Relaxed structures: F-43m InP(100) on Fm-3m NaBr(100)

2 cells of InP(100) on 2 of NaBr(100), with [001] along [001]; the film is strained by +0.1% and +0.1% in the plane and −0.1% along its normal. The learned potential PET-MAD placed the film on the substrate, for up to three pairs of terminations. DFT then relaxed up to 6 Å on each side of the interface, with the rest of the substrate held and the rest of the film rigid, and the same atoms of each slab alone.

The interface (14 Br, 16 In, 14 Na and 16 P atoms), relaxed in r2SCAN+rVV10:
60
Lattice="4.165 4.165 0 -4.165 4.165 0 0 0 56" pbc="T T F"
Br -2.081 6.242 7.211
Br 2.084 6.242 7.211
Na -4.162 4.162 7.341
Na 0.003 4.162 7.341
Na -2.074 2.085 10.202
Br 0 4.162 10.239
Na -2.074 6.25 10.202
Br 0 8.327 10.239
Na 0 0 13.172
Br -2.083 2.083 13.172
Br 2.083 2.083 13.172
Na 0 4.165 13.172
Br 0 0 16.117
Na -2.082 2.082 16.117
Na 2.083 2.083 16.117
Br 0 4.165 16.117
Na 0 0 19.062
Br -2.082 2.082 19.062
Br 2.083 2.083 19.062
Na 0 4.165 19.062
Br -0.007 0.059 22.008
Br -0.007 4.119 22.009
Na -2.029 6.254 22.001
Na 2.016 6.254 22.001
Na -0.013 0.24 24.936
Na -0.013 3.949 24.938
Br -1.924 6.26 24.957
Br 1.898 6.26 24.957
In -0.018 6.262 27.419
P -0.018 0.305 27.878
P -0.018 3.89 27.879
In -2.101 4.18 29.401
In 2.065 4.18 29.401
P 2.071 2.098 30.884
P 2.057 6.263 30.884
In -0.019 2.098 32.351
In -0.019 6.263 32.351
P -0.019 4.18 33.822
P 4.146 4.18 33.822
In -2.101 4.18 35.292
In 2.064 4.18 35.292
P 2.064 2.098 36.762
P 2.064 6.263 36.762
In -0.019 2.098 38.233
In -0.019 6.263 38.233
P -0.019 4.18 39.703
P 4.146 4.18 39.703
In -2.101 4.18 41.173
In 2.064 4.18 41.173
P 2.064 2.098 42.644
P 2.064 6.263 42.644
In -0.019 2.098 44.114
In -0.019 6.263 44.114
P -0.017 0.021 45.575
P -0.015 4.174 45.574
In -2.097 4.182 47.059
In 2.065 4.185 47.059
P -1.794 6.267 48.61
P 1.768 6.267 48.612
In -0.012 2.092 48.827

The strained slab of F-43m InP(100) alone (16 In and 16 P atoms), relaxed in r2SCAN+rVV10:
32
Lattice="4.165 4.165 0 -4.165 4.165 0 0 0 34.56" pbc="T T F"
In -0.023 6.267 6.627
P -0.023 0.312 6.881
P -0.023 3.891 6.88
In -2.106 4.183 8.442
In 2.059 4.184 8.442
P 2.063 2.101 9.928
P 2.056 6.266 9.928
In -0.023 2.101 11.396
In -0.023 6.266 11.396
P -0.023 4.184 12.866
P 4.142 4.184 12.866
In -2.106 4.184 14.337
In 2.059 4.184 14.337
P 2.059 2.101 15.807
P 2.059 6.266 15.807
In -0.023 2.101 17.277
In -0.023 6.266 17.277
P -0.023 4.184 18.748
P 4.142 4.184 18.748
In -2.106 4.184 20.218
In 2.059 4.184 20.218
P 2.059 2.101 21.689
P 2.059 6.266 21.689
In -0.023 2.101 23.159
In -0.023 6.266 23.159
P -0.022 0.024 24.62
P -0.02 4.177 24.619
In -2.102 4.185 26.104
In 2.061 4.188 26.103
P -1.799 6.27 27.655
P 1.764 6.27 27.656
In -0.017 2.095 27.872

The interface (14 Br, 16 In, 14 Na and 16 P atoms), relaxed in r2SCAN+rVV10:
60
Lattice="4.165 4.165 0 -4.165 4.165 0 0 0 57.6" pbc="T T F"
Br -2.081 6.242 6.574
Br 2.084 6.242 6.574
Na -4.162 4.162 6.704
Na 0.003 4.162 6.704
Na -2.074 2.085 9.565
Br 0 4.162 9.602
Na -2.074 6.25 9.565
Br 0 8.327 9.602
Na 0 0 12.535
Br -2.083 2.083 12.535
Br 2.083 2.083 12.535
Na 0 4.165 12.535
Br 0 0 15.48
Na -2.082 2.082 15.48
Na 2.083 2.083 15.48
Br 0 4.165 15.48
Na 0 0 18.425
Br -2.082 2.082 18.425
Br 2.083 2.083 18.425
Na 0 4.165 18.425
Na -2.054 2.087 21.373
Na 2.055 2.088 21.377
Br 0.001 4.197 21.374
Br 0 8.308 21.383
Br -1.965 2.099 24.328
Br 1.974 2.096 24.336
Na 0.004 4.277 24.291
Na 0.004 8.261 24.323
P 0.017 6.367 26.891
In -1.599 6.602 28.697
In 1.632 6.602 28.698
P -2.078 4.51 30.125
P 2.112 4.51 30.125
In 0.018 0.336 31.618
In 0.018 4.474 31.6
P 0.019 2.406 33.082
P 0.019 6.572 33.082
In -2.063 2.406 34.553
In 2.102 2.406 34.553
P -2.063 4.489 36.023
P 2.101 4.489 36.023
In 0.019 0.324 37.494
In 0.019 4.489 37.494
P 0.019 2.406 38.964
P 0.019 6.572 38.964
In -2.063 2.406 40.434
In 2.102 2.406 40.434
P -2.063 4.489 41.905
P 2.101 4.489 41.905
In 0.019 0.324 43.375
In 0.019 4.489 43.375
P 0.019 2.406 44.845
P 0.019 6.572 44.845
In -2.088 2.412 46.313
In 2.124 2.41 46.312
P -2.067 4.493 47.805
P 2.098 4.492 47.804
In 0.017 0.807 49.211
In 0.017 4.022 49.208
P 0.004 2.418 51.034

The strained slab of F-43m InP(100) alone (16 In and 16 P atoms), relaxed in r2SCAN+rVV10:
32
Lattice="4.165 4.165 0 -4.165 4.165 0 0 0 38.4" pbc="T T F"
P 0.024 6.36 7.134
In -1.577 6.613 8.935
In 1.623 6.613 8.938
P -2.075 4.52 10.357
P 2.122 4.519 10.358
In 0.023 4.472 11.837
In 0.023 0.34 11.859
P 0.024 2.408 13.319
P 0.024 6.572 13.319
In -2.059 2.408 14.789
In 2.106 2.408 14.789
P -2.059 4.49 16.259
P 2.106 4.49 16.259
In 0.024 0.325 17.73
In 0.024 4.49 17.73
P 0.024 2.408 19.2
P 0.024 6.572 19.2
In -2.059 2.408 20.671
In 2.106 2.408 20.671
P -2.059 4.49 22.141
P 2.106 4.49 22.141
In 0.024 0.325 23.611
In 0.024 4.49 23.611
P 0.024 2.408 25.082
P 0.024 6.572 25.082
In -2.083 2.413 26.549
In 2.129 2.411 26.548
P -2.062 4.494 28.041
P 2.103 4.494 28.04
In 0.021 0.808 29.447
In 0.021 4.023 29.444
P 0.009 2.42 31.27
